Relaxed surfaces of AgAsCu2S4 (Pmn21)

Miller indices refer to the conventional cell with roughly a = 7.7 Å, b = 6.4 Å, c = 6.2 Å. A slab's termination, or an adsorbate's site, needn't be the most stable one. Unless it was free, the lattice is the bulk crystal's, which may come from another functional.

A (010) slab (4 Ag, 4 As, 8 Cu and 16 S atoms), relaxed in r2SCAN+rVV10:
32
Lattice="6.2421 0 0 0 7.6876 0 0 0 25.1829" pbc="T T F"
S 3.99 2.061 7.176
S 3.99 5.626 7.176
S 0.975 3.844 7.752
Cu 6.065 1.995 7.92
Cu 6.065 5.693 7.92
As 3.203 3.844 8.168
Ag 3.196 0 8.425
S 0.677 0 8.463
Ag 0.042 3.844 10.177
S 3.745 3.844 10.364
As 0.05 0 10.603
S 4.077 0 10.804
Cu 3.136 1.95 11.468
Cu 3.136 5.737 11.468
S 0.863 1.816 11.579
S 0.863 5.871 11.579
S 3.984 2.028 13.604
S 3.984 5.66 13.604
Cu 0.015 1.894 13.714
Cu 0.015 5.794 13.714
S 0.956 3.844 14.378
As 3.171 3.844 14.58
S 0.624 0 14.819
Ag 3.163 0 15.006
S 3.798 3.844 16.72
Ag 0.075 3.844 16.758
As 0.082 0 17.015
Cu 2.944 1.849 17.263
Cu 2.944 5.838 17.263
S 4.096 0 17.431
S 0.869 1.783 18.007
S 0.869 5.905 18.007

A (110) slab (6 Ag, 6 As, 12 Cu and 24 S atoms), relaxed in r2SCAN+rVV10:
48
Lattice="6.2421 0 0 0 10.002 0 0 0 28.2411" pbc="T T F"
S 0.508 9.472 7.16
S 4.097 6.879 7.649
Ag 2.813 8.961 7.733
Cu 6.154 7.574 8.174
S 0.83 2.803 8.441
As 0.042 0.794 8.848
S 4.035 0.844 8.871
Cu 2.918 2.715 9.107
S 1.02 6.074 9.3
As 3.237 6.286 9.575
S 4.103 4.298 10.033
Cu 0.135 4.155 10.133
Cu 3.119 9.899 10.714
S 0.856 0.02 10.785
Ag 0.037 7.603 11.086
S 3.765 7.735 11.199
S 0.644 3.407 12.193
Ag 3.135 3.414 12.221
S 3.999 1.053 12.496
Cu 0.012 1.234 12.508
Cu 3.156 6.947 13.248
S 0.882 6.879 13.389
As 0.058 4.855 13.791
S 4.085 5.004 13.942
S 0.964 0.228 14.299
As 3.179 0.377 14.45
S 4.003 8.356 14.852
Cu 0.035 8.287 14.993
Cu 3.133 3.998 15.733
S 0.878 4.179 15.745
Ag 0.014 1.818 16.021
S 3.765 1.825 16.049
S 0.644 7.5 17.042
Ag 3.158 7.631 17.155
S 3.977 5.212 17.457
Cu 6.24 5.335 17.527
Cu 3.256 1.077 18.108
S 0.981 0.934 18.209
As 0.116 8.948 18.666
S 4.141 9.161 18.941
Cu 6.039 2.517 19.134
S 0.914 4.389 19.371
As 3.163 4.438 19.393
S 3.951 2.43 19.8
Cu 3.032 7.661 20.067
Ag 5.934 6.273 20.508
S 0.976 8.356 20.592
S 3.629 5.762 21.081

A (230) slab (12 Ag, 12 As, 24 Cu and 48 S atoms), relaxed in r2SCAN+rVV10:
96
Lattice="6.2421 0 0 0 26.3752 0 0 0 25.6637" pbc="T T F"
S 4.056 3.658 7.118
As 0.014 23.348 7.223
S 0.539 6.261 7.255
S 0.757 25.477 7.261
S 3.985 23.507 7.449
Cu 6.111 4.2 7.824
Ag 2.873 5.715 7.761
Cu 2.866 25.355 7.897
S 0.975 2.459 8.57
S 4.081 0.549 8.83
As 3.204 2.62 8.849
S 3.614 20.16 8.785
Cu 0.1 0.387 8.981
As 0.079 7.289 9.136
S 0.885 9.34 9.11
Cu 3.043 22.271 9.08
S 4.068 7.395 9.177
S 4.106 13.71 9.178
S 0.788 22.574 9.225
S 0.633 16.25 9.31
Ag 5.811 20.441 9.655
Cu 2.971 9.199 9.805
Cu 6.175 14.194 9.857
Ag 2.997 15.823 9.859
Ag 0.027 3.701 10.616
S 1.051 12.477 10.619
S 3.746 3.76 10.728
Cu 3.163 6.003 10.751
S 0.881 6.13 10.871
As 3.27 12.676 10.916
Cu 3.362 19.597 10.879
Ag 3.102 25.78 10.87
Cu 0.202 10.393 11.011
S 4.154 10.624 10.973
S 3.95 23.392 10.986
S 0.609 25.757 10.952
Cu 6.204 23.578 11.057
As 0.112 17.228 11.194
S 1.014 19.255 11.27
S 4.133 17.425 11.36
Cu 3.16 2.643 12.64
S 0.87 2.577 12.746
S 4.018 6.889 12.689
Ag 0.106 13.69 12.683
As 0.04 0.501 12.802
Cu 0.049 7.018 12.805
S 3.823 13.793 12.795
S 0.93 22.431 12.769
S 4.051 0.583 12.895
S 0.702 9.221 12.869
Cu 3.17 15.996 12.859
S 3.991 20.437 12.918
As 3.161 22.513 12.862
Ag 3.227 9.324 12.981
S 0.897 16.125 12.975
Cu 0.039 20.372 13.024
S 1.012 5.589 14.303
S 4.135 3.759 14.394
As 3.234 5.786 14.47
Cu 3.083 25.811 14.606
As 0.149 10.338 14.748
S 1.033 12.391 14.691
Cu 3.323 12.621 14.653
S 3.73 23.633 14.712
S 0.829 25.997 14.678
Cu 0.241 3.417 14.785
S 4.003 16.884 14.793
Ag 6.223 23.61 14.794
Cu 0.042 17.011 14.913
S 0.625 19.254 14.936
S 4.172 10.537 15.044
Ag 3.148 19.313 15.048
Ag 6.118 7.191 15.805
Cu 3.054 8.821 15.807
Cu 6.092 13.816 15.859
Ag 2.69 2.573 16.009
S 3.909 0.44 16.439
S 3.754 6.765 16.354
S 0.985 9.304 16.486
S 0.947 15.62 16.487
As 3.2 15.726 16.528
Cu 6.164 0.743 16.584
S 4.007 13.674 16.554
Cu 3.221 22.627 16.683
As 0.083 20.394 16.815
S 0.96 22.465 16.833
S 0.493 2.854 16.879
S 4.096 20.556 17.093
Cu 2.99 18.814 17.839
Cu 5.987 24.034 17.767
Ag 5.994 17.299 17.902
S 0.864 25.882 18.215
S 3.66 16.753 18.409
S 3.878 23.913 18.403
As 3.135 26.041 18.441
S 0.935 19.356 18.545

A (120) slab (8 Ag, 8 As, 16 Cu and 32 S atoms), relaxed in r2SCAN+rVV10:
64
Lattice="6.2421 0 0 0 16.6534 0 0 0 25.5644" pbc="T T F"
As 0.026 14.283 7.07
S 4 14.424 7.317
S 0.779 16.384 7.386
S 4.06 4.327 7.82
Cu 2.89 16.202 8.007
S 0.622 6.819 8.227
S 3.631 10.912 8.228
Cu 6.133 4.723 8.552
Ag 2.988 6.351 8.765
Cu 3.049 12.975 8.757
S 0.796 13.234 8.947
S 4.105 1.001 9.118
S 0.996 2.91 9.106
Ag 5.836 11.045 9.117
Cu 0.125 0.797 9.251
As 3.224 3.057 9.396
As 0.116 7.601 10.204
Cu 3.372 10.011 10.2
S 4.136 7.789 10.419
S 1.031 9.61 10.521
S 3.967 13.822 10.795
Cu 6.224 13.999 10.899
Ag 3.128 16.216 10.981
S 0.626 16.178 11.063
Ag 0.053 3.898 11.285
S 3.77 3.941 11.411
Cu 3.183 6.15 11.712
S 0.9 6.282 11.828
S 4.012 10.619 12.321
Cu 0.063 10.523 12.397
S 0.947 12.605 12.426
As 3.18 12.687 12.529
As 0.059 0.417 13.035
S 4.068 0.5 13.139
S 0.891 2.485 13.243
Cu 3.184 2.582 13.168
S 4.021 6.822 13.736
Cu 0.062 6.955 13.852
S 0.649 9.163 14.153
Ag 3.174 9.207 14.279
S 3.747 13.58 14.501
Ag 0.007 13.542 14.583
Cu 3.103 15.759 14.666
S 0.846 15.936 14.77
S 4.152 3.494 15.043
S 1.015 5.316 15.146
Cu 0.251 3.094 15.365
As 3.237 5.504 15.361
As 0.102 10.048 16.168
Cu 3.246 12.308 16.313
Ag 2.715 2.06 16.448
S 0.984 12.104 16.446
S 4.117 10.194 16.459
S 3.918 16.524 16.617
Cu 6.17 0.129 16.807
Ag 6.109 6.754 16.799
Cu 3.012 8.382 17.013
S 0.51 2.192 17.337
S 3.743 6.286 17.337
Cu 6.011 13.556 17.557
S 0.939 8.778 17.744
S 3.9 13.374 18.179
S 0.879 15.334 18.248
As 3.147 15.475 18.495
